Relaxed surfaces of LaRh3Ga2 (P6/mmm)

Miller indices refer to the conventional cell with roughly a = 5.7 Å, c = 3.8 Å. A slab's termination, or an adsorbate's site, needn't be the most stable one. Unless it was free, the lattice is the bulk crystal's, which may come from another functional.

A (0001) slab (4 Ga, 2 La and 6 Rh atoms), relaxed in RPBE with the first 6 atoms held:
12
Lattice="5.7244 0 0 -2.8622 4.9575 0 0 0 21.4445" pbc="T T F"
Rh 2.862 0 9.755
Rh -1.431 2.479 9.755
Rh 1.431 2.479 9.755
La 0 0 11.69
Ga 2.862 1.652 11.69
Ga 0 3.305 11.69
Ga 2.862 1.652 7.792
Ga 0 3.305 7.792
La 0 0 8.197
Rh 2.862 0 13.504
Rh -1.431 2.479 13.504
Rh 1.431 2.479 13.504

A (0001) slab (4 Ga, 2 La and 6 Rh atoms), relaxed in RPBE with the first 6 atoms held:
12
Lattice="5.7244 0 0 -2.8622 4.9575 0 0 0 21.4445" pbc="T T F"
Rh 2.862 0 6.691
Rh -1.431 2.479 6.691
Rh 1.431 2.479 6.691
La 0 0 8.505
Ga 2.862 1.652 8.505
Ga 0 3.305 8.505
Rh 2.862 0 10.551
Rh -1.431 2.479 10.551
Rh 1.431 2.479 10.551
La 0 0 12.037
Ga 2.862 1.652 12.5
Ga 0 3.305 12.5
